Relaxed structures from a DFT study of Co on Ru's site at the intrinsic stacking fault on (111) in Ru (Fm-3m)

They can include metastable forms and reference structures, such as a clean host or a free molecule. Learned potentials proposed many of the starting structures, and made any amorphous part.

A guest at one site (CoRu131, net moment 1.8 μB), relaxed in r2SCAN:
132
Lattice="8.0305 -4.6364 0 0 9.2729 0 0 0 23.9451" pbc="T T T"
Ru 4.017 -2.317 0.043
Ru 6.692 -2.32 0.043
Ru 0.003 0.002 0.05
Ru 5.351 0.002 0.05
Ru 6.692 2.316 0.043
Ru 0.002 4.637 0.043
Ru 2.677 4.633 0.05
Ru 5.352 4.637 0.043
Ru 1.337 6.956 0.043
Ru 2.677 0.005 0.054
Ru 1.343 2.316 0.054
Ru 4.011 2.316 0.054
Ru 5.354 -3.091 2.229
Ru 1.34 -0.768 2.229
Ru 4.013 -0.768 2.229
Ru 6.692 -0.773 2.229
Ru 0.005 1.545 2.229
Co 2.677 1.545 2.23
Ru 5.349 1.545 2.229
Ru 1.341 3.86 2.229
Ru 4.012 3.86 2.229
Ru 6.692 3.864 2.229
Ru 0 6.182 2.229
Ru 2.677 6.182 2.229
Ru 6.691 -3.862 4.421
Ru 2.677 -1.542 4.414
Ru 5.352 -1.547 4.421
Ru 1.343 0.775 4.409
Ru 4.011 0.775 4.409
Ru 6.693 0.775 4.421
Ru 0.003 3.089 4.414
Ru 2.677 3.086 4.409
Ru 5.351 3.089 4.414
Ru 1.336 5.409 4.421
Ru 4.018 5.409 4.421
Ru 0.001 7.726 4.421
Ru 6.689 -2.315 6.592
Ru 0.009 0.005 6.576
Ru 2.677 0.001 6.591
Ru 5.345 0.005 6.576
Ru 8.026 0.001 6.592
Ru 1.339 2.318 6.591
Ru 4.015 2.318 6.591
Ru 6.696 2.322 6.592
Ru 2.677 4.626 6.576
Ru 5.358 4.638 6.592
Ru 1.34 6.95 6.592
Ru 4.014 6.95 6.592
Ru 5.354 -3.091 8.794
Ru 1.34 -0.773 8.796
Ru 4.014 -0.773 8.796
Ru 6.694 -0.774 8.8
Ru 0 1.547 8.796
Ru 2.677 1.545 8.799
Ru 5.353 1.547 8.796
Ru 1.337 3.863 8.796
Ru 4.016 3.863 8.796
Ru 6.69 3.863 8.8
Ru 0 6.182 8.794
Ru 2.677 6.184 8.8
Ru 6.692 -3.864 10.962
Ru 5.354 -1.546 10.962
Ru 8.03 -1.545 10.959
Ru 1.338 0.773 10.961
Ru 4.015 0.773 10.961
Ru 6.692 0.773 10.962
Ru 2.677 3.091 10.961
Ru 5.355 3.091 10.959
Ru 1.338 5.41 10.962
Ru 4.015 5.41 10.962
Ru 0 7.727 10.962
Ru 2.677 7.726 10.959
Ru 5.354 -3.091 13.071
Ru 1.339 -0.773 13.069
Ru 4.015 -0.773 13.069
Ru 6.692 -0.773 13.071
Ru 0 1.546 13.069
Ru 2.677 1.545 13.069
Ru 5.353 1.546 13.069
Ru 1.338 3.863 13.069
Ru 4.015 3.863 13.069
Ru 6.692 3.864 13.071
Ru 0 6.182 13.071
Ru 2.677 6.182 13.071
Ru 6.692 -3.864 15.234
Ru 2.677 -1.546 15.234
Ru 5.354 -1.546 15.234
Ru 1.338 0.773 15.235
Ru 4.015 0.773 15.235
Ru 6.692 0.773 15.234
Ru 0 3.091 15.234
Ru 2.677 3.091 15.235
Ru 5.354 3.091 15.234
Ru 1.338 5.409 15.234
Ru 4.015 5.409 15.234
Ru 0 7.727 15.234
Ru 4.015 -2.318 17.441
Ru 6.693 -2.318 17.441
Ru -0.001 0 17.445
Ru 2.677 0 17.44
Ru 5.354 0 17.445
Ru 1.338 2.318 17.44
Ru 4.015 2.318 17.44
Ru 6.692 2.319 17.441
Ru 0 4.636 17.441
Ru 2.677 4.637 17.445
Ru 5.354 4.636 17.441
Ru 1.339 6.955 17.441
Ru 5.354 -3.091 19.62
Ru 1.338 -0.772 19.618
Ru 4.016 -0.772 19.618
Ru 6.691 -0.772 19.613
Ru 0 1.545 19.618
Ru 2.677 1.545 19.615
Ru 5.353 1.545 19.618
Ru 1.339 3.864 19.618
Ru 4.014 3.864 19.618
Ru 6.693 3.864 19.613
Ru 0 6.182 19.62
Ru 2.677 6.181 19.613
Ru 2.677 -1.534 21.822
Ru 5.358 -1.549 21.805
Ru 1.34 0.773 21.806
Ru 4.014 0.773 21.806
Ru 6.697 0.77 21.805
Ru 0.01 3.085 21.822
Ru 2.677 3.09 21.806
Ru 5.344 3.085 21.822
Ru 8.026 3.088 21.805
Ru 1.338 5.415 21.805
Ru 4.016 5.415 21.805
Ru 6.687 5.407 21.805

A guest at one site (CoRu131, net moment 1.4 μB), relaxed in r2SCAN:
132
Lattice="8.0305 -4.6364 0 0 9.2729 0 0 0 23.9451" pbc="T T T"
Ru 4.016 -2.319 0.045
Ru 6.692 -2.318 0.045
Ru 0.001 0 0.046
Ru 2.676 0 0.046
Ru 5.354 0 0.045
Ru 1.338 2.317 0.046
Ru 4.015 2.318 0.045
Ru 6.692 2.318 0.045
Ru 0 4.637 0.045
Ru 2.677 4.637 0.045
Ru 5.353 4.637 0.045
Ru 1.338 6.954 0.045
Ru 5.355 -3.09 2.23
Ru 1.338 -0.774 2.229
Ru 4.016 -0.773 2.235
Ru 6.692 -0.774 2.23
Ru -0.001 1.546 2.229
Ru 2.678 1.546 2.229
Ru 5.352 1.546 2.23
Ru 1.338 3.864 2.235
Ru 4.015 3.862 2.23
Ru 6.692 3.863 2.235
Ru 0.002 6.183 2.23
Ru 2.675 6.183 2.23
Ru 2.678 -1.546 4.424
Ru 5.351 -1.544 4.419
Ru 1.338 0.773 4.42
Ru 4.016 0.772 4.424
Ru 6.692 0.773 4.426
Ru 0 3.092 4.424
Ru 2.677 3.092 4.424
Ru 5.356 3.092 4.419
Ru 8.03 3.09 4.424
Ru 1.338 5.406 4.419
Ru 4.015 5.409 4.426
Ru 6.691 5.409 4.424
Ru 4.018 -2.32 6.594
Ru 6.702 -2.324 6.615
Ru 0.001 0.001 6.592
Ru 2.676 0.001 6.592
Ru 5.357 -0.002 6.594
Ru 1.338 2.317 6.592
Ru 4.006 2.313 6.615
Ru 6.689 2.316 6.594
Ru 0 4.64 6.594
Ru 2.677 4.64 6.594
Ru 5.351 4.635 6.594
Ru 1.338 6.966 6.615
Ru 5.356 -3.091 8.803
Ru 1.338 -0.768 8.801
Ru 4.015 -0.772 8.805
Ru 6.693 -0.775 8.803
Ru 0.004 1.543 8.801
Ru 2.673 1.543 8.801
Ru 5.352 1.546 8.803
Ru 1.338 3.863 8.805
Ru 4.014 3.862 8.803
Ru 6.693 3.864 8.805
Ru 0.001 6.184 8.803
Ru 2.676 6.184 8.803
Ru 6.709 -3.866 10.962
Ru 2.67 -1.529 10.962
Ru 5.353 -1.545 10.962
Co 1.338 0.773 10.959
Ru 3.998 0.77 10.962
Ru 6.692 0.773 10.964
Ru 0.011 3.077 10.962
Ru 2.666 3.077 10.962
Ru 5.354 3.091 10.962
Ru 1.338 5.409 10.962
Ru 4.015 5.409 10.964
Ru 0.006 7.744 10.962
Ru 5.355 -3.091 13.066
Ru 1.338 -0.752 13.067
Ru 4.015 -0.772 13.067
Ru 6.693 -0.773 13.066
Ru 0.018 1.535 13.067
Ru 2.658 1.535 13.067
Ru 5.353 1.545 13.066
Ru 1.338 3.863 13.067
Ru 4.014 3.863 13.066
Ru 6.693 3.864 13.067
Ru 0 6.183 13.066
Ru 2.677 6.183 13.066
Ru 6.692 -3.855 15.229
Ru 5.357 -1.548 15.227
Ru 8.023 -1.55 15.229
Ru 1.338 0.773 15.23
Ru 4.016 0.782 15.229
Ru 6.692 0.773 15.23
Ru 2.685 3.087 15.229
Ru 5.35 3.089 15.227
Ru 1.338 5.413 15.227
Ru 4.015 5.409 15.23
Ru 0.007 7.723 15.229
Ru 2.669 7.723 15.229
Ru 4.014 -2.316 17.436
Ru 6.693 -2.319 17.435
Ru 2.681 -0.002 17.44
Ru 5.351 0 17.436
Ru 1.338 2.323 17.44
Ru 4.014 2.317 17.435
Ru 6.693 2.321 17.436
Ru 0.002 4.634 17.436
Ru 2.675 4.634 17.436
Ru 5.357 4.636 17.436
Ru 8.026 4.634 17.44
Ru 1.338 6.956 17.435
Ru 1.338 -0.772 19.612
Ru 4.016 -0.773 19.612
Ru 6.692 -0.772 19.613
Ru 0.001 1.545 19.612
Ru 2.676 1.545 19.612
Ru 5.354 1.545 19.613
Ru 8.03 1.545 19.613
Ru 1.338 3.864 19.612
Ru 4.015 3.865 19.613
Ru 6.692 3.864 19.612
Ru 2.678 6.182 19.613
Ru 5.353 6.181 19.613
Ru 6.692 -3.864 21.803
Ru 2.677 -1.546 21.803
Ru 5.354 -1.546 21.805
Ru 1.338 0.773 21.803
Ru 4.015 0.773 21.803
Ru 6.692 0.773 21.803
Ru 0 3.091 21.803
Ru 2.677 3.091 21.803
Ru 5.354 3.091 21.805
Ru 1.338 5.409 21.805
Ru 4.015 5.409 21.803
Ru 0 7.727 21.803

A guest at one site (CoRu131, net moment 1.6 μB), relaxed in r2SCAN:
132
Lattice="8.0305 -4.6364 0 0 9.2729 0 0 0 23.9451" pbc="T T T"
Ru 4.014 -2.318 0.045
Ru 6.693 -2.318 0.045
Ru 0 0 0.049
Ru 2.677 -0.001 0.045
Ru 5.354 0 0.049
Ru 1.338 2.319 0.045
Ru 4.016 2.319 0.045
Ru 6.691 2.319 0.045
Ru 0 4.636 0.045
Ru 2.677 4.637 0.049
Ru 5.354 4.636 0.045
Ru 1.339 6.955 0.045
Ru 5.354 -3.091 2.235
Ru 1.337 -0.772 2.234
Ru 4.016 -0.772 2.234
Ru 6.691 -0.772 2.229
Ru 0 1.544 2.234
Ru 2.677 1.545 2.231
Ru 5.353 1.544 2.234
Ru 1.34 3.864 2.234
Ru 4.014 3.864 2.234
Ru 6.693 3.864 2.229
Ru 0 6.182 2.235
Ru 2.677 6.181 2.229
Ru 2.677 -1.536 4.438
Ru 5.357 -1.548 4.42
Ru 1.34 0.773 4.421
Ru 4.014 0.773 4.421
Ru 6.696 0.771 4.42
Ru 0.008 3.086 4.438
Ru 2.677 3.09 4.421
Ru 5.346 3.086 4.438
Ru 8.027 3.088 4.42
Ru 1.338 5.413 4.42
Ru 4.016 5.413 4.42
Ru 6.688 5.408 4.42
Ru 4.016 -2.317 6.593
Ru 6.693 -2.319 6.593
Ru 0.003 0.002 6.6
Ru 2.677 0.009 6.608
Ru 5.351 0.002 6.6
Ru 1.346 2.314 6.608
Ru 4.007 2.314 6.608
Ru 6.691 2.317 6.593
Ru 0.001 4.636 6.593
Ru 2.677 4.633 6.6
Ru 5.353 4.636 6.593
Ru 1.338 6.956 6.593
Ru 5.354 -3.091 8.804
Ru 1.338 -0.767 8.798
Ru 4.016 -0.767 8.798
Ru 6.69 -0.772 8.798
Ru 0.005 1.542 8.798
Co 2.677 1.545 8.796
Ru 5.349 1.542 8.798
Ru 1.344 3.861 8.798
Ru 4.01 3.861 8.798
Ru 6.694 3.865 8.798
Ru 0 6.182 8.804
Ru 2.677 6.179 8.798
Ru 6.692 -3.864 10.961
Ru 2.677 -1.542 10.958
Ru 5.354 -1.546 10.961
Ru 1.353 0.781 10.95
Ru 4.001 0.781 10.95
Ru 6.693 0.773 10.961
Ru 0.003 3.089 10.958
Ru 2.677 3.075 10.95
Ru 5.351 3.089 10.958
Ru 1.338 5.41 10.961
Ru 4.015 5.41 10.961
Ru 0 7.727 10.961
Ru 5.354 -3.091 13.069
Ru 1.338 -0.769 13.066
Ru 4.016 -0.769 13.066
Ru 6.693 -0.773 13.063
Ru 0.002 1.543 13.066
Ru 2.677 1.545 13.069
Ru 5.351 1.543 13.066
Ru 1.342 3.863 13.066
Ru 4.012 3.863 13.066
Ru 6.691 3.863 13.063
Ru 0 6.182 13.069
Ru 2.677 6.183 13.063
Ru 6.692 -3.864 15.231
Ru 2.677 -1.543 15.222
Ru 5.354 -1.545 15.231
Ru 1.337 0.772 15.232
Ru 4.017 0.772 15.232
Ru 6.692 0.773 15.231
Ru 0.002 3.09 15.222
Ru 2.677 3.093 15.232
Ru 5.351 3.09 15.222
Ru 1.339 5.409 15.231
Ru 4.015 5.409 15.231
Ru 0 7.727 15.231
Ru 4.015 -2.318 17.439
Ru 6.692 -2.318 17.439
Ru 2.677 0.001 17.439
Ru 5.355 -0.001 17.439
Ru 1.339 2.318 17.439
Ru 4.015 2.318 17.439
Ru 6.692 2.318 17.439
Ru 0 4.636 17.439
Ru 2.677 4.637 17.439
Ru 5.354 4.636 17.439
Ru 8.03 4.636 17.439
Ru 1.338 6.955 17.439
Ru 5.354 -3.091 19.61
Ru 1.339 -0.773 19.613
Ru 4.015 -0.773 19.613
Ru 6.692 -0.773 19.614
Ru 0 1.546 19.613
Ru 2.677 1.545 19.613
Ru 5.354 1.546 19.613
Ru 1.338 3.863 19.613
Ru 4.016 3.863 19.613
Ru 6.692 3.864 19.614
Ru 0 6.182 19.61
Ru 2.677 6.182 19.614
Ru 6.692 -3.864 21.805
Ru 2.677 -1.546 21.805
Ru 5.354 -1.546 21.805
Ru 1.338 0.773 21.806
Ru 4.015 0.773 21.806
Ru 6.692 0.773 21.805
Ru 0 3.091 21.805
Ru 2.677 3.091 21.806
Ru 5.354 3.091 21.805
Ru 1.338 5.409 21.805
Ru 4.015 5.409 21.805
Ru 0 7.727 21.805

A guest at one site (CoRu131, net moment 2 μB), relaxed in r2SCAN:
132
Lattice="8.0305 -4.6364 0 0 9.2729 0 0 0 23.9451" pbc="T T T"
Ru 4.014 -2.317 0.044
Ru 6.693 -2.318 0.048
Ru 0 0 0.045
Ru 2.677 -0.001 0.048
Ru 5.354 0 0.05
Ru 1.337 2.319 0.048
Ru 4.017 2.319 0.044
Ru 6.691 2.319 0.048
Ru 0 4.635 0.044
Ru 2.677 4.636 0.05
Ru 5.354 4.635 0.048
Ru 1.34 6.955 0.048
Ru 5.363 -3.096 2.248
Ru 1.338 -0.772 2.23
Ru 4.02 -0.775 2.229
Ru 6.691 -0.768 2.229
Ru 0 1.545 2.23
Ru 2.668 1.54 2.248
Ru 5.35 1.542 2.229
Ru 1.339 3.869 2.229
Ru 4.01 3.862 2.229
Ru 6.693 3.864 2.23
Ru 0 6.193 2.248
Ru 2.681 6.179 2.229
Ru 6.698 -3.867 4.427
Ru 2.674 -1.544 4.427
Ru 5.355 -1.545 4.419
Ru 1.332 0.769 4.427
Ru 4.016 0.771 4.419
Ru 6.691 0.773 4.419
Ru 0 3.087 4.427
Ru 2.676 3.092 4.419
Ru 5.357 3.093 4.427
Ru 1.34 5.41 4.419
Ru 4.015 5.408 4.419
Ru 0 7.734 4.427
Ru 4.015 -2.318 6.592
Ru 6.694 -2.322 6.593
Co 0 0 6.597
Ru 2.673 0 6.593
Ru 5.354 0 6.593
Ru 1.336 2.315 6.593
Ru 4.016 2.319 6.592
Ru 6.694 2.322 6.593
Ru 0 4.636 6.592
Ru 2.677 4.636 6.593
Ru 5.358 4.636 6.593
Ru 1.336 6.958 6.593
Ru 5.357 -3.093 8.796
Ru 1.336 -0.771 8.791
Ru 4.015 -0.77 8.8
Ru 6.69 -0.774 8.8
Ru 0 1.542 8.791
Ru 2.674 1.544 8.796
Ru 5.356 1.544 8.8
Ru 1.34 3.862 8.8
Ru 4.016 3.866 8.8
Ru 6.695 3.865 8.791
Ru 0 6.185 8.796
Ru 2.675 6.181 8.8
Ru 2.672 -1.542 10.95
Ru 0 3.085 10.95
Ru 5.359 3.094 10.95
Ru 6.693 -3.864 10.959
Ru 5.351 -1.545 10.961
Ru 1.338 0.772 10.959
Ru 4.017 0.775 10.961
Ru 6.693 0.77 10.961
Ru 2.679 3.091 10.961
Ru 1.337 5.407 10.961
Ru 4.014 5.411 10.961
Ru 0 7.728 10.959
Ru 5.354 -3.091 13.067
Ru 1.338 -0.773 13.067
Ru 4.014 -0.773 13.067
Ru 6.693 -0.774 13.067
Ru 0 1.545 13.067
Ru 2.676 1.545 13.067
Ru 5.354 1.547 13.067
Ru 1.338 3.862 13.067
Ru 4.017 3.864 13.067
Ru 6.692 3.864 13.067
Ru 0 6.183 13.067
Ru 2.676 6.183 13.067
Ru 6.694 -3.865 15.232
Ru 2.677 -1.545 15.23
Ru 5.353 -1.544 15.233
Ru 1.337 0.772 15.232
Ru 4.017 0.773 15.233
Ru 6.691 0.771 15.233
Ru 0 3.091 15.23
Ru 2.678 3.092 15.233
Ru 5.354 3.091 15.23
Ru 1.339 5.407 15.233
Ru 4.013 5.409 15.233
Ru 0 7.729 15.232
Ru 4.015 -2.318 17.439
Ru 6.691 -2.319 17.44
Ru 0 0 17.439
Ru 2.677 0.001 17.44
Ru 5.354 0 17.438
Ru 1.339 2.318 17.44
Ru 4.015 2.318 17.439
Ru 6.693 2.318 17.44
Ru 0 4.636 17.439
Ru 2.677 4.636 17.438
Ru 5.354 4.637 17.44
Ru 1.338 6.954 17.44
Ru 5.353 -3.091 19.614
Ru 1.338 -0.773 19.615
Ru 4.016 -0.773 19.614
Ru 6.692 -0.772 19.614
Ru 0 1.545 19.615
Ru 2.677 1.546 19.614
Ru 5.353 1.545 19.614
Ru 1.339 3.864 19.614
Ru 4.015 3.864 19.614
Ru 6.692 3.864 19.615
Ru 0 6.181 19.614
Ru 2.677 6.181 19.614
Ru 6.692 -3.864 21.804
Ru 2.678 -1.546 21.809
Ru 5.354 -1.547 21.805
Ru 1.339 0.773 21.804
Ru 4.014 0.773 21.805
Ru 6.693 0.773 21.805
Ru 0 3.092 21.809
Ru 2.677 3.09 21.805
Ru 5.353 3.09 21.809
Ru 1.338 5.41 21.805
Ru 4.016 5.41 21.805
Ru 0 7.727 21.804

A guest at one site (CoRu131, net moment 1.8 μB), relaxed in r2SCAN:
132
Lattice="8.0305 -4.6364 0 0 9.2729 0 0 0 23.9451" pbc="T T T"
Ru 4.015 -2.318 0.044
Ru 6.695 -2.324 0.044
Co 0 0 0.044
Ru 2.671 0 0.044
Ru 5.354 0 0.044
Ru 1.335 2.313 0.044
Ru 4.015 2.318 0.044
Ru 6.695 2.324 0.044
Ru 0 4.636 0.044
Ru 2.677 4.636 0.044
Ru 5.36 4.636 0.044
Ru 1.335 6.96 0.044
Ru 5.356 -3.093 2.224
Ru 1.334 -0.77 2.218
Ru 4.015 -0.771 2.23
Ru 6.691 -0.774 2.23
Ru 0 1.54 2.218
Ru 2.674 1.544 2.224
Ru 5.355 1.545 2.23
Ru 1.34 3.863 2.23
Ru 4.015 3.866 2.23
Ru 6.697 3.867 2.218
Ru 0 6.185 2.224
Ru 2.675 6.181 2.23
Ru 6.693 -3.864 4.418
Ru 2.668 -1.54 4.403
Ru 5.35 -1.543 4.419
Ru 1.338 0.772 4.418
Ru 4.019 0.775 4.419
Ru 6.692 0.768 4.419
Ru 0 3.08 4.403
Ru 2.681 3.093 4.419
Ru 5.363 3.096 4.403
Ru 1.339 5.404 4.419
Ru 4.011 5.411 4.419
Ru 0 7.728 4.418
Ru 4.015 -2.318 6.593
Ru 6.692 -2.318 6.589
Ru 0 0 6.591
Ru 2.677 0 6.589
Ru 5.354 0 6.588
Ru 1.339 2.318 6.589
Ru 4.015 2.318 6.593
Ru 6.692 2.318 6.589
Ru 0 4.636 6.593
Ru 2.677 4.636 6.588
Ru 5.354 4.637 6.589
Ru 1.338 6.954 6.589
Ru 5.354 -3.091 8.796
Ru 1.339 -0.773 8.799
Ru 4.015 -0.773 8.799
Ru 6.693 -0.773 8.799
Ru 0 1.546 8.799
Ru 2.677 1.546 8.796
Ru 5.353 1.546 8.799
Ru 1.338 3.864 8.799
Ru 4.016 3.863 8.799
Ru 6.692 3.864 8.799
Ru 0 6.182 8.796
Ru 2.677 6.183 8.799
Ru 6.692 -3.863 10.961
Ru 2.677 -1.545 10.961
Ru 5.354 -1.546 10.963
Ru 1.339 0.773 10.961
Ru 4.015 0.773 10.963
Ru 6.692 0.773 10.963
Ru 0 3.091 10.961
Ru 2.677 3.091 10.963
Ru 5.354 3.091 10.961
Ru 1.338 5.409 10.963
Ru 4.016 5.409 10.963
Ru 0 7.727 10.961
Ru 5.354 -3.091 13.072
Ru 1.339 -0.773 13.072
Ru 4.015 -0.773 13.071
Ru 6.692 -0.773 13.071
Ru 0 1.546 13.072
Ru 2.677 1.545 13.072
Ru 5.354 1.546 13.071
Ru 1.338 3.863 13.071
Ru 4.016 3.864 13.071
Ru 6.692 3.863 13.072
Ru 0 6.182 13.072
Ru 2.677 6.182 13.071
Ru 6.692 -3.864 15.234
Ru 2.677 -1.546 15.237
Ru 5.353 -1.546 15.234
Ru 1.339 0.773 15.234
Ru 4.015 0.773 15.234
Ru 6.693 0.773 15.234
Ru 0 3.091 15.237
Ru 2.677 3.09 15.234
Ru 5.354 3.091 15.237
Ru 1.338 5.409 15.234
Ru 4.016 5.41 15.234
Ru 0 7.727 15.234
Ru 4.015 -2.318 17.44
Ru 6.692 -2.318 17.445
Ru 0 0 17.442
Ru 2.677 0 17.445
Ru 5.354 0 17.446
Ru 1.338 2.318 17.445
Ru 4.015 2.318 17.44
Ru 6.692 2.318 17.445
Ru 0 4.636 17.44
Ru 2.677 4.636 17.446
Ru 5.354 4.636 17.445
Ru 1.339 6.955 17.445
Ru 5.363 -3.096 19.63
Ru 1.338 -0.772 19.616
Ru 4.019 -0.775 19.615
Ru 6.692 -0.768 19.615
Ru 0 1.544 19.616
Ru 2.668 1.54 19.63
Ru 5.35 1.543 19.615
Ru 1.339 3.869 19.615
Ru 4.011 3.861 19.615
Ru 6.693 3.864 19.616
Ru 0 6.193 19.63
Ru 2.681 6.179 19.615
Ru 6.697 -3.867 21.815
Ru 2.674 -1.544 21.809
Ru 5.355 -1.545 21.803
Ru 1.334 0.77 21.815
Ru 4.015 0.771 21.803
Ru 6.691 0.774 21.803
Ru 0 3.088 21.809
Ru 2.675 3.092 21.803
Ru 5.356 3.093 21.809
Ru 1.34 5.41 21.803
Ru 4.015 5.407 21.803
Ru 0 7.733 21.815
